Relaxed structures: R3m MoS2(0001) on Fd-3m Si(110)

10 cells of MoS2(0001) on 4 of Si(110), with [10-10] along [001]; the film is strained by −1.3% and −3.3% in the plane and +1.5% along its normal. The learned potential PET-MAD placed the film on the substrate, for up to three pairs of terminations. DFT then relaxed up to 6 Å on each side of the interface, with the rest of the substrate held and the rest of the film rigid, and the same atoms of each slab alone.

The interface (8 H, 40 Mo, 80 S and 96 Si atoms), relaxed in r2SCAN+rVV10:
224
Lattice="0 5.431 0 -15.3612 0 0 0 0 60.48" pbc="T T F"
H -15.353 2.223 7.105
H -11.513 2.223 7.105
H -7.673 2.223 7.105
H -3.832 2.223 7.105
H -13.43 4.58 7.105
H -9.589 4.58 7.105
H -5.749 4.58 7.105
H -1.909 4.58 7.105
Si -13.434 0.02 8.32
Si -9.593 0.02 8.32
Si -5.753 0.02 8.32
Si -1.913 0.02 8.32
Si -15.353 1.355 8.321
Si -11.513 1.355 8.321
Si -7.672 1.355 8.321
Si -3.832 1.355 8.321
Si -15.355 2.723 10.221
Si -11.515 2.723 10.221
Si -7.675 2.723 10.221
Si -3.834 2.723 10.221
Si -13.434 4.077 10.219
Si -9.594 4.077 10.219
Si -5.754 4.077 10.219
Si -1.913 4.077 10.219
Si -13.439 0.004 12.135
Si -9.598 0.004 12.135
Si -5.758 0.004 12.135
Si -1.918 0.004 12.135
Si -15.357 1.359 12.133
Si -11.517 1.359 12.133
Si -7.677 1.359 12.133
Si -3.836 1.359 12.133
Si -11.521 2.716 14.048
Si -7.681 2.716 14.048
Si -3.84 2.716 14.048
Si 0 2.716 14.048
Si -13.441 4.073 14.048
Si -9.601 4.073 14.048
Si -5.76 4.073 14.048
Si -1.92 4.073 14.048
Si -13.441 0 15.968
Si -9.601 0 15.968
Si -5.76 0 15.968
Si -1.92 0 15.968
Si -11.521 1.358 15.968
Si -7.681 1.358 15.968
Si -3.84 1.358 15.968
Si 0 1.358 15.968
Si -11.521 2.716 17.888
Si -7.681 2.716 17.888
Si -3.84 2.716 17.888
Si 0 2.716 17.888
Si -13.441 4.073 17.888
Si -9.601 4.073 17.888
Si -5.76 4.073 17.888
Si -1.92 4.073 17.888
Si -13.441 0 19.808
Si -9.601 0 19.808
Si -5.76 0 19.808
Si -1.92 0 19.808
Si -11.521 1.358 19.808
Si -7.681 1.358 19.808
Si -3.84 1.358 19.808
Si 0 1.358 19.808
Si -11.521 2.716 21.729
Si -7.681 2.716 21.729
Si -3.84 2.716 21.729
Si 0 2.716 21.729
Si -13.441 4.073 21.729
Si -9.601 4.073 21.729
Si -5.76 4.073 21.729
Si -1.92 4.073 21.729
Si -13.441 0 23.649
Si -9.601 0 23.649
Si -5.76 0 23.649
Si -1.92 0 23.649
Si -11.521 1.358 23.649
Si -7.681 1.358 23.649
Si -3.84 1.358 23.649
Si 0 1.358 23.649
Si -15.353 2.732 25.565
Si -11.515 2.693 25.597
Si -7.688 2.693 25.597
Si -3.85 2.732 25.565
Si -13.429 4.071 25.57
Si -9.601 4.051 25.583
Si -5.774 4.071 25.57
Si -1.921 4.081 25.564
Si -13.46 0.063 27.45
Si -1.922 0.153 27.398
Si -5.745 0.064 27.451
Si -11.501 1.31 27.515
Si -7.704 1.311 27.515
Si -15.344 1.441 27.518
Si -3.861 1.442 27.519
Si -9.602 5.38 27.536
Si -1.922 3.77 28.751
Si -13.498 3.805 28.98
Si -5.708 3.806 28.982
Si -9.603 3.902 29.337
Si -11.566 2.683 29.37
Si -7.639 2.683 29.371
Si -3.781 2.669 29.508
Si -0.063 2.668 29.508
S -9.606 4.602 31.711
S -11.179 1.866 31.77
S -8.034 1.866 31.767
S -12.729 4.622 31.801
S -6.482 4.622 31.799
S -14.243 1.871 31.857
S -4.968 1.871 31.855
S -1.925 1.88 31.883
S -3.438 4.627 31.877
S -0.411 4.627 31.878
Mo -11.145 3.675 33.329
Mo -8.067 3.675 33.327
Mo -12.664 0.984 33.425
Mo -9.606 0.984 33.386
Mo -6.548 0.984 33.422
Mo -14.216 3.684 33.419
Mo -4.996 3.684 33.417
Mo -3.464 0.987 33.479
Mo -0.387 0.987 33.48
Mo -1.925 3.686 33.459
S -9.605 4.595 34.912
S -14.179 1.894 35.024
S -11.114 1.909 34.963
S -8.097 1.91 34.961
S -5.033 1.895 35.022
S -12.64 4.589 34.966
S -6.572 4.59 34.964
S -3.481 4.592 35.031
S -0.371 4.592 35.032
S -1.926 1.894 35.06
S -14.217 0.144 38.113
S -11.145 0.144 38.113
S -8.072 0.144 38.113
S -5 0.144 38.113
S -1.928 0.144 38.113
S -12.681 2.859 38.113
S -9.608 2.859 38.113
S -6.536 2.859 38.113
S -3.464 2.859 38.113
S -0.392 2.859 38.113
Mo -14.217 1.947 39.691
Mo -11.145 1.947 39.691
Mo -8.072 1.947 39.691
Mo -5 1.947 39.691
Mo -1.928 1.947 39.691
Mo -12.681 4.663 39.691
Mo -9.609 4.663 39.691
Mo -6.536 4.663 39.691
Mo -3.464 4.663 39.691
Mo -0.392 4.663 39.691
S -14.217 0.144 41.267
S -11.144 0.144 41.267
S -8.072 0.144 41.267
S -5 0.144 41.267
S -1.928 0.144 41.267
S -12.68 2.859 41.267
S -9.608 2.859 41.267
S -6.536 2.859 41.267
S -3.464 2.859 41.267
S -0.392 2.859 41.267
S -12.681 1.049 44.411
S -9.608 1.049 44.411
S -6.536 1.049 44.411
S -3.464 1.049 44.411
S -0.392 1.049 44.411
S -14.217 3.764 44.411
S -11.145 3.764 44.411
S -8.072 3.764 44.411
S -5 3.764 44.411
S -1.928 3.764 44.411
Mo -14.217 0.137 45.989
Mo -11.145 0.137 45.989
Mo -8.072 0.137 45.989
Mo -5 0.137 45.989
Mo -1.928 0.137 45.989
Mo -12.681 2.853 45.989
Mo -9.609 2.853 45.989
Mo -6.536 2.853 45.989
Mo -3.464 2.853 45.989
Mo -0.392 2.853 45.989
S -12.68 1.049 47.565
S -9.608 1.049 47.565
S -6.536 1.049 47.565
S -3.464 1.049 47.565
S -0.392 1.049 47.565
S -14.217 3.764 47.565
S -11.144 3.764 47.565
S -8.072 3.764 47.565
S -5 3.764 47.565
S -1.928 3.764 47.565
S -14.222 1.988 50.597
S -11.15 1.988 50.597
S -8.077 1.988 50.597
S -5.005 1.988 50.597
S -1.933 1.988 50.597
S -12.686 4.704 50.597
S -9.614 4.704 50.597
S -6.541 4.704 50.597
S -3.469 4.704 50.597
S -0.397 4.704 50.597
Mo -12.687 1.075 52.172
Mo -9.614 1.075 52.172
Mo -6.542 1.075 52.172
Mo -3.47 1.075 52.172
Mo -0.398 1.075 52.172
Mo -14.223 3.79 52.172
Mo -11.15 3.79 52.172
Mo -8.078 3.79 52.172
Mo -5.006 3.79 52.172
Mo -1.934 3.79 52.172
S -14.222 1.987 53.749
S -11.15 1.987 53.749
S -8.077 1.987 53.749
S -5.005 1.987 53.749
S -1.933 1.987 53.749
S -12.686 4.702 53.749
S -9.614 4.702 53.749
S -6.541 4.702 53.749
S -3.469 4.702 53.749
S -0.397 4.702 53.749

The strained slab of R3m MoS2(0001) alone (40 Mo and 80 S atoms), relaxed in r2SCAN+rVV10:
120
Lattice="0 5.431 0 -15.3612 0 0 0 0 35.84" pbc="T T F"
S -14.223 1.984 7.009
S -11.15 1.983 7.009
S -8.079 1.983 7.009
S -5.006 1.984 7.009
S -1.934 1.984 7.009
S -12.686 4.7 7.009
S -9.614 4.7 7.008
S -6.543 4.7 7.009
S -3.47 4.699 7.009
S -0.398 4.699 7.009
Mo -12.687 1.072 8.584
Mo -9.616 1.071 8.585
Mo -6.543 1.072 8.584
Mo -3.471 1.072 8.584
Mo -0.399 1.072 8.584
Mo -14.224 3.788 8.585
Mo -11.151 3.787 8.585
Mo -8.08 3.787 8.584
Mo -5.007 3.788 8.585
Mo -1.935 3.788 8.584
S -14.223 1.985 10.159
S -11.151 1.985 10.16
S -8.079 1.985 10.16
S -5.006 1.985 10.159
S -1.934 1.985 10.159
S -12.686 4.701 10.159
S -9.615 4.7 10.16
S -6.543 4.701 10.159
S -3.471 4.701 10.159
S -0.398 4.701 10.159
S -14.223 0.204 13.196
S -11.151 0.204 13.196
S -8.079 0.204 13.196
S -5.007 0.204 13.196
S -1.934 0.204 13.196
S -12.687 2.919 13.196
S -9.615 2.919 13.196
S -6.543 2.919 13.196
S -3.47 2.919 13.196
S -0.398 2.919 13.196
Mo -14.224 2.007 14.773
Mo -11.151 2.007 14.773
Mo -8.079 2.007 14.773
Mo -5.007 2.007 14.773
Mo -1.935 2.007 14.773
Mo -12.687 4.723 14.773
Mo -9.615 4.723 14.773
Mo -6.543 4.723 14.773
Mo -3.471 4.723 14.773
Mo -0.399 4.723 14.773
S -14.223 0.204 16.35
S -11.151 0.204 16.35
S -8.079 0.204 16.35
S -5.006 0.204 16.35
S -1.934 0.204 16.35
S -12.687 2.919 16.35
S -9.615 2.919 16.35
S -6.543 2.919 16.35
S -3.47 2.919 16.35
S -0.398 2.919 16.35
S -12.687 1.109 19.494
S -9.615 1.109 19.494
S -6.543 1.109 19.494
S -3.47 1.109 19.494
S -0.398 1.109 19.494
S -14.223 3.825 19.494
S -11.151 3.825 19.494
S -8.079 3.825 19.494
S -5.007 3.825 19.494
S -1.934 3.825 19.494
Mo -14.224 0.197 21.071
Mo -11.151 0.197 21.071
Mo -8.079 0.197 21.071
Mo -5.007 0.197 21.071
Mo -1.935 0.197 21.071
Mo -12.687 2.913 21.071
Mo -9.615 2.913 21.071
Mo -6.543 2.913 21.071
Mo -3.471 2.913 21.071
Mo -0.399 2.913 21.071
S -12.687 1.109 22.648
S -9.615 1.109 22.648
S -6.543 1.109 22.648
S -3.47 1.109 22.648
S -0.398 1.109 22.648
S -14.223 3.825 22.648
S -11.151 3.825 22.648
S -8.079 3.825 22.648
S -5.006 3.825 22.648
S -1.934 3.825 22.648
S -14.229 2.049 25.679
S -11.156 2.049 25.679
S -8.084 2.049 25.679
S -5.012 2.049 25.679
S -1.94 2.049 25.679
S -12.692 4.764 25.679
S -9.62 4.764 25.679
S -6.548 4.764 25.679
S -3.476 4.764 25.679
S -0.403 4.764 25.679
Mo -12.693 1.135 27.255
Mo -9.621 1.135 27.255
Mo -6.549 1.135 27.255
Mo -3.477 1.135 27.255
Mo -0.404 1.135 27.255
Mo -14.229 3.85 27.255
Mo -11.157 3.85 27.255
Mo -8.085 3.85 27.255
Mo -5.013 3.85 27.255
Mo -1.94 3.85 27.255
S -14.229 2.047 28.832
S -11.156 2.047 28.832
S -8.084 2.047 28.832
S -5.012 2.047 28.832
S -1.94 2.047 28.832
S -12.692 4.762 28.832
S -9.62 4.762 28.832
S -6.548 4.762 28.832
S -3.476 4.762 28.832
S -0.403 4.762 28.832
